Relaxed structures from a DFT study of an O vacancy near the interface of nitrided SiO2 on the polar faces of 4H-SiC

They can include metastable forms and reference structures, such as a clean host or a free molecule. Learned potentials proposed many of the starting structures, and made any amorphous part.

A periodic cell (C166H6N26O123Si244, charge +2), relaxed in HSE06:
565
Lattice="10.6704 11.089 0 -11.524 11.089 0 -0.4669 -0.38 26.8402" pbc="T T T"
C -3.531 11.784 0.579
C 7.574 11.781 0.566
C 3.308 7.289 0.708
C 0.218 7.936 0.686
C -9.472 13.145 0.723
C 1.612 13.15 0.733
C 2.878 18.381 0.713
C -0.199 19.026 0.698
C -0.95 2.928 0.817
C -4.748 6.513 0.772
C -1.392 14.024 0.819
C -5.172 17.607 0.769
C 1.226 5.054 0.883
N -2.716 8.781 0.91
N 8.385 8.78 0.912
N -5.682 9.56 0.895
N 5.416 9.56 0.894
N -0.547 10.966 0.917
N -6.505 12.462 0.948
N 4.588 12.461 0.946
C 0.793 16.143 0.879
N -0.966 22.053 0.917
N -1.839 5.819 1.026
N -8.636 10.243 0.961
N 2.458 10.245 0.96
N -4.419 14.693 0.989
N 6.68 14.69 0.988
N -7.32 15.37 0.993
N 3.776 15.368 0.994
N -2.266 16.909 1.027
Si -6.059 7.849 1.317
Si 5.039 7.853 1.318
Si 2.002 8.544 1.346
Si -1.043 9.279 1.312
Si -3.988 9.994 1.289
Si 7.114 10.001 1.281
Si -1.783 12.215 1.339
Si 9.316 12.215 1.332
Si -1.465 20.371 1.312
Si 0.78 3.326 1.443
Si -2.31 4.129 1.448
Si 2.955 5.514 1.446
Si -3.041 7.069 1.427
Si -6.95 10.753 1.389
Si 4.148 10.753 1.388
Si -9.934 11.408 1.378
Si 1.159 11.408 1.38
Si -4.839 12.991 1.384
Si 6.265 12.986 1.37
Si -7.751 13.675 1.389
Si 3.345 13.675 1.388
Si 0.347 14.419 1.447
Si 2.528 16.602 1.441
Si -3.466 18.164 1.43
Si 1.579 19.635 1.357
Si -0.152 6.244 1.484
Si -2.744 15.226 1.459
Si -5.674 15.865 1.455
Si 5.426 15.86 1.454
Si -0.578 17.335 1.49
C -6.098 7.77 3.221
C 5 7.77 3.222
C 1.998 8.491 3.24
C -0.965 9.233 3.221
C -3.963 10.025 3.205
C 7.135 10.024 3.204
C -1.836 12.219 3.231
C 9.264 12.217 3.23
C 1.572 19.583 3.247
C -1.39 20.323 3.222
C 0.755 3.329 3.307
C -2.259 4.082 3.312
C 2.889 5.562 3.31
C -0.114 6.284 3.332
C -3.113 7.052 3.296
C -6.95 10.731 3.269
C 4.147 10.729 3.268
C -9.939 11.466 3.264
C 1.156 11.464 3.264
C -4.809 12.944 3.264
C 6.289 12.94 3.257
C -7.804 13.679 3.278
C 3.291 13.676 3.276
C 0.322 14.42 3.307
C -2.689 15.174 3.318
C -5.662 15.917 3.317
C 5.435 15.913 3.316
C 2.46 16.651 3.306
C -0.541 17.374 3.335
C -3.54 18.143 3.298
Si 0.305 1.602 3.898
Si 2.458 3.828 3.928
Si -0.544 4.556 3.933
Si -3.535 5.323 3.933
Si 4.587 6.061 3.923
Si 1.595 6.783 3.921
Si -1.403 7.533 3.917
Si -4.393 8.292 3.877
Si 6.704 8.296 3.879
Si -7.383 9.003 3.881
Si 3.713 9.002 3.879
Si 0.727 9.733 3.883
Si -2.254 10.48 3.858
Si 8.844 10.482 3.859
Si -5.244 11.226 3.895
Si 5.854 11.225 3.893
Si -8.233 11.957 3.907
Si 2.865 11.955 3.905
Si -0.122 12.69 3.898
Si -3.113 13.44 3.906
Si 7.985 13.437 3.901
Si -6.094 14.179 3.915
Si 5.005 14.174 3.91
Si 2.032 14.916 3.924
Si -0.973 15.648 3.937
Si -3.964 16.417 3.939
Si 4.161 17.147 3.917
Si 1.169 17.873 3.921
Si -1.83 18.626 3.92
Si 0.3 20.826 3.886
C 0.301 1.606 5.787
C 2.447 3.834 5.809
C -0.548 4.565 5.81
C -3.54 5.32 5.81
C 4.579 6.061 5.807
C 1.587 6.788 5.809
C -1.409 7.533 5.8
C -4.402 8.279 5.779
C 6.694 8.28 5.784
C -7.387 9.002 5.783
C 3.709 9 5.784
C 0.727 9.731 5.778
C -2.261 10.476 5.76
C 8.836 10.476 5.763
C -5.249 11.226 5.791
C 5.849 11.223 5.79
C -8.234 11.963 5.798
C 2.863 11.958 5.795
C -0.127 12.693 5.784
C -3.112 13.438 5.793
C 7.985 13.436 5.791
C -6.092 14.183 5.8
C 5.006 14.178 5.795
C 2.02 14.921 5.803
C -0.976 15.656 5.811
C -3.969 16.412 5.815
C 4.153 17.148 5.8
C 1.161 17.878 5.807
C -1.837 18.625 5.803
C 0.3 20.824 5.781
Si 0.735 3.333 6.416
Si -2.264 4.079 6.41
Si 2.875 5.562 6.426
Si -0.129 6.3 6.415
Si -3.119 7.045 6.42
Si -6.104 7.78 6.42
Si 4.992 7.782 6.427
Si 2.007 8.509 6.427
Si -0.98 9.253 6.411
Si -3.969 9.996 6.407
Si 7.128 9.996 6.412
Si -6.957 10.728 6.416
Si 4.14 10.725 6.417
Si -9.943 11.458 6.403
Si 1.154 11.454 6.398
Si -1.835 12.195 6.393
Si 9.263 12.196 6.397
Si -4.818 12.948 6.42
Si 6.28 12.944 6.419
Si -7.797 13.69 6.419
Si 3.301 13.686 6.412
Si 0.309 14.422 6.41
Si -2.692 15.172 6.411
Si -5.674 15.913 6.431
Si 5.424 15.908 6.423
Si 2.449 16.649 6.417
Si -0.555 17.392 6.414
Si -3.547 18.138 6.426
Si 1.58 19.6 6.426
Si -1.407 20.346 6.416
C -1.411 1.102 8.276
C 0.732 3.338 8.299
C -2.274 4.085 8.282
C -5.255 4.816 8.31
C 2.873 5.564 8.307
C -0.138 6.306 8.292
C -3.122 7.04 8.311
C -6.11 7.774 8.309
C 4.985 7.776 8.32
C -9.096 8.51 8.322
C 2 8.508 8.326
C -0.983 9.256 8.304
C -3.976 9.993 8.299
C 7.122 9.992 8.306
C -6.963 10.727 8.312
C 4.134 10.723 8.313
C 1.152 11.45 8.276
C -9.944 11.455 8.283
C -1.84 12.191 8.27
C 6.275 12.947 8.307
C -4.823 12.953 8.308
C -7.796 13.696 8.298
C 3.302 13.689 8.289
C 0.305 14.425 8.289
C -2.702 15.18 8.281
C -5.683 15.913 8.321
C 2.447 16.649 8.294
C -0.564 17.398 8.289
C -3.549 18.133 8.319
C -1.409 20.349 8.309
Si -1.009 2.835 8.866
Si -3.971 3.588 8.932
Si 1.159 5.096 8.898
Si -1.835 5.8 8.931
Si -4.832 6.541 8.937
Si 0.286 8.018 8.948
Si -2.693 8.768 8.927
Si 8.408 8.771 8.94
Si -5.684 9.492 8.938
Si 5.415 9.493 8.949
Si -8.674 10.235 8.95
Si -11.645 10.983 8.934
Si -0.55 10.981 8.923
Si -3.544 11.718 8.923
Si 7.556 11.715 8.931
Si -6.533 12.457 8.935
Si 4.565 12.451 8.934
Si -9.494 13.168 8.889
Si 1.602 13.164 8.876
Si -1.437 13.927 8.856
Si -4.399 14.685 8.934
Si 3.711 15.412 8.943
Si 0.733 16.185 8.886
Si -2.26 16.896 8.931
Si -0.139 19.11 8.95
Si 6.266 6.549 8.953
Si -7.815 7.276 8.952
Si 3.281 7.28 8.967
Si 2.423 10.232 8.951
Si -7.386 15.419 8.958
C -1.019 2.833 10.716
C 1.605 13.153 10.735
C -1.448 13.926 10.703
C 0.733 16.198 10.747
C -3.968 3.591 10.826
C 1.157 5.112 10.764
C -1.836 5.796 10.835
C -4.836 6.537 10.831
C -2.699 8.774 10.819
C 8.408 8.779 10.833
C -5.697 9.48 10.837
C -11.641 10.993 10.839
C -0.549 10.989 10.827
C -3.548 11.723 10.819
C 7.555 11.718 10.827
C 4.555 12.45 10.827
C -6.542 12.46 10.83
C -9.487 13.16 10.751
C -4.395 14.693 10.829
C -2.258 16.895 10.834
C 6.264 6.551 10.854
C -7.827 7.267 10.859
C 3.265 7.276 10.884
C 0.267 8.014 10.858
C 5.404 9.482 10.85
C -8.685 10.23 10.86
C 2.409 10.228 10.864
C -7.388 15.426 10.874
C 3.709 15.411 10.851
C -0.154 19.107 10.858
Si 0.723 3.336 11.148
Si 0.297 14.425 11.127
Si -1.398 1.142 11.434
Si -2.243 4.056 11.432
Si -3.124 7.042 11.418
Si -0.997 9.275 11.446
Si -3.993 9.998 11.427
Si 7.111 9.997 11.449
Si -6.97 10.728 11.443
Si -1.826 12.235 11.41
Si -4.835 12.967 11.422
Si 6.264 12.953 11.429
Si 3.263 13.681 11.444
Si -2.665 15.158 11.421
Si -3.54 18.14 11.438
Si -5.245 4.813 11.467
Si 2.831 5.549 11.513
Si -0.136 6.277 11.49
Si -6.123 7.745 11.482
Si 4.972 7.757 11.51
Si -9.12 8.496 11.477
Si 1.964 8.501 11.492
Si 4.127 10.723 11.454
Si -9.944 11.487 11.496
Si 1.148 11.485 11.483
Si -7.831 13.695 11.463
Si -5.667 15.917 11.486
Si 2.412 16.627 11.487
Si -0.551 17.368 11.484
Si -1.414 20.371 11.47
C 0.722 3.335 12.874
C 0.296 14.421 12.851
C -1.383 1.17 13.336
C -3.128 7.051 13.283
C -4.008 10.01 13.315
C 7.099 10.005 13.334
C -6.975 10.717 13.331
C 4.116 10.708 13.344
C -1.813 12.263 13.311
C -4.851 12.981 13.294
C 6.244 12.957 13.297
C 3.236 13.687 13.349
C -2.625 15.147 13.337
C -3.531 18.153 13.307
C -2.212 4.04 13.354
C -5.21 4.812 13.383
C -6.143 7.712 13.407
C 4.945 7.731 13.449
C -9.136 8.489 13.364
C 1.926 8.503 13.393
C -1.019 9.304 13.355
C -7.85 13.711 13.377
C -5.625 15.929 13.41
C 2.393 16.586 13.435
C -0.556 17.345 13.444
C -1.42 20.404 13.381
C 2.802 5.52 13.476
C -0.156 6.259 13.462
C -9.944 11.513 13.484
C 1.137 11.511 13.47
Si 0.341 1.843 13.892
Si -2.711 2.345 13.927
Si 2.19 3.744 13.899
Si -0.397 4.38 13.895
Si -3.457 5.317 13.898
Si -1.463 7.58 13.931
Si -4.421 8.263 13.945
Si -7.419 8.986 13.906
Si 3.647 8.997 13.946
Si -2.311 10.551 13.878
Si 8.791 10.552 13.939
Si 5.813 11.237 13.931
Si -5.289 11.254 13.9
Si -0.084 12.935 13.869
Si -3.125 13.462 13.881
Si 1.772 14.819 13.869
Si -0.804 15.475 13.88
Si -3.855 16.426 13.923
Si 6.691 8.269 13.976
Si 0.658 9.774 14.041
Si -8.204 11.982 13.991
Si 2.882 11.969 13.986
Si -6.114 14.222 13.983
Si 4.97 14.186 13.953
Si -1.847 18.676 13.952
Si -6.548 5.945 14.06
Si 4.544 5.968 14.084
Si 1.53 6.763 14.109
Si -10.387 9.751 14.05
Si 1.143 17.829 14.08
C 0.704 3.306 15.19
C 0.293 14.381 15.165
H -4.406 8.273 15.427
O -3.164 5.448 15.513
H 6.724 8.267 15.457
O -7.594 8.97 15.531
O -2.532 10.719 15.536
O -3.131 13.296 15.536
O -3.506 16.53 15.533
O -2.746 2.165 15.568
O 3.386 9.015 15.57
O 8.534 10.722 15.574
O 3.169 12.017 15.617
O -7.89 12.052 15.618
O 4.577 5.677 15.734
N -1.704 7.808 15.659
N -5.228 11.501 15.652
N 5.849 11.461 15.679
N 4.894 14.119 15.701
O 4.166 16.729 15.711
N -1.987 18.86 15.674
N 0.582 9.528 15.825
N -6.145 14.183 15.752
N 0.314 20.538 15.796
N 1.53 6.918 15.904
N 1.243 17.919 15.865
Si -3.607 11.852 16.074
Si 7.468 11.812 16.189
H 0.682 3.281 16.278
Si -8.954 8.485 16.263
Si 2.017 8.565 16.303
Si -6.477 12.547 16.27
Si 4.593 12.499 16.267
H 0.278 14.354 16.252
Si -2.205 6.347 16.431
Si -2.461 17.388 16.417
Si -0.772 8.83 16.645
Si 4.579 15.481 16.688
Si -6.466 15.572 16.743
O -1.081 16.534 16.701
Si -1.021 19.875 16.689
O -0.812 5.544 16.773
Si 0.515 6.396 17.214
Si 0.24 17.382 17.183
O -4.846 4.827 17.643
O -3.047 6.785 17.722
O -3.514 11.778 17.679
O -5.313 16.197 17.723
O -0.359 18.799 17.729
O -0.127 7.838 17.763
O -8.506 8.553 17.793
O 2.399 8.675 17.845
O 7.46 11.886 17.774
O 3.472 14.987 17.815
O -3.189 17.786 17.775
O -1.713 20.808 17.816
O -6.616 12.566 17.891
O 4.452 12.571 17.89
O -7.533 15.015 17.877
O -1.715 9.691 17.971
Si -4.219 6.006 18.521
Si -3.273 10.451 18.505
Si -4.516 17.329 18.542
O 1.148 5.786 18.589
O 0.795 16.801 18.622
O -4.536 9.524 18.677
O 0.391 0.646 18.821
O 6.134 7.569 18.788
O 0.071 11.427 18.759
Si -7.447 13.662 18.768
Si 3.593 13.662 18.752
O -5.385 7.059 18.888
O 2.115 13.04 19.024
O -8.925 13.134 19.119
Si -1.434 21.573 19.203
Si -8.508 8.942 19.334
Si 7.248 11.419 19.292
Si 2.526 8.85 19.424
O 6.123 10.239 19.39
Si -0.99 10.417 19.394
O -8.893 10.495 19.491
Si -5.447 8.489 19.598
Si -9.744 11.863 19.645
O 2.281 10.42 19.745
Si 1.411 11.767 19.657
Si 5.631 8.734 19.785
O -6.967 8.898 19.833
O -2.462 10.949 19.811
O 8.666 10.869 19.792
O -3.504 5.496 19.851
O 4.033 8.585 19.882
O -3.895 16.717 19.921
Si 0.392 17.55 20.036
Si 0.725 6.384 20.067
O 1.452 7.855 20.132
O 1.194 18.973 20.103
O -0.901 6.167 20.168
O 7.023 12.765 20.155
O -6.673 13.85 20.186
O 4.236 13.902 20.206
O -1.262 17.455 20.176
O -0.727 20.887 20.532
O -0.377 9.74 20.719
Si -2.192 5.371 20.776
Si -2.586 16.842 20.849
O -2.019 3.76 20.955
O -4.721 8.467 21.023
O 6.202 8.365 21.246
O -10.138 11.973 21.223
O 0.857 11.99 21.177
Si -3.12 2.629 21.366
O 1.269 5.652 21.401
O -2.342 15.242 21.372
O 0.845 16.796 21.397
Si -6.305 13.65 21.726
Si 4.747 13.731 21.731
Si -10.873 10.645 21.838
Si 0.263 10.672 21.934
O -4.854 14.461 21.881
O 6.19 14.458 21.875
Si -3.326 14.177 21.963
O -5.899 12.15 22.143
O -2.537 6.053 22.185
O -3.403 10.397 22.186
O 7.591 10.357 22.175
O 5.019 12.193 22.165
O -2.978 17.614 22.187
Si -4.424 9.166 22.432
O -2.445 1.746 22.539
Si 6.546 9.205 22.568
O -2.763 12.876 22.586
O -7.423 14.168 22.733
O 3.613 14.251 22.746
O -0.578 -0.069 22.785
O -9.796 9.896 22.789
O 1.367 9.949 22.837
O -0.938 11.096 22.896
Si 1.349 5.768 23.011
Si 8.547 11.331 23.032
Si 0.909 16.885 23.007
O -5.734 9.768 23.142
Si -2.49 11.312 23.117
O 5.236 9.851 23.227
O -3.731 8.1 23.368
O 1.966 4.373 23.5
Si -3.339 6.547 23.473
O 2.324 6.962 23.471
Si -6.171 11.274 23.494
O 1.455 15.47 23.517
O 1.912 18.045 23.484
Si 4.866 11.38 23.553
Si -3.78 17.837 23.564
O -4.67 5.661 23.694
O -0.055 6.036 23.746
O 7.201 8.24 23.651
O -5.006 16.777 23.695
O -0.508 17.162 23.73
O -7.74 11.308 23.75
O 3.318 11.397 23.934
Si 3.278 3.63 24.024
Si 2.794 14.757 24.037
Si -9 10.37 24.124
Si 2.111 10.391 24.225
O -6.475 7.305 24.649
O 4.616 7.266 24.597
O 8.2 11.033 24.596
O -2.877 11.031 24.652
O 4.322 4.617 24.754
Si 5.359 5.847 24.824
Si -5.778 5.853 24.845
O -2.41 6.531 24.769
Si -8.059 7.549 24.805
Si 3.038 7.531 24.794
O -5.333 11.878 24.759
O 5.757 11.961 24.783
O 3.792 15.766 24.804
O -2.815 17.692 24.813
O -8.427 9.099 24.912
O 2.671 9.08 24.949
O -8.815 13.613 25.048
Si -0.94 6.021 25.107
O -9.934 11.243 25.096
O 2.219 13.64 25.058
Si -1.356 17.131 25.113
O 0.001 2.171 25.223
O 1.104 11.227 25.157
O -0.467 13.254 25.228
O -3.227 13.409 25.332
O -2.771 2.319 25.354
O -1.586 15.545 25.443
O -1.115 4.452 25.49
Si 7.208 11.925 25.536
Si -3.91 11.913 25.572
Si 1.476 1.659 25.686
Si 1.017 12.756 25.705
Si -1.327 2.888 25.843
Si -1.779 13.988 25.855
O 2.61 6.716 26.132
O -0.272 7.122 26.13
O 2.156 17.839 26.141
O -0.667 18.201 26.145
O -4.969 5.891 26.23
O -5.386 16.999 26.223
H 0.801 4.678 26.634
H 0.367 15.766 26.629
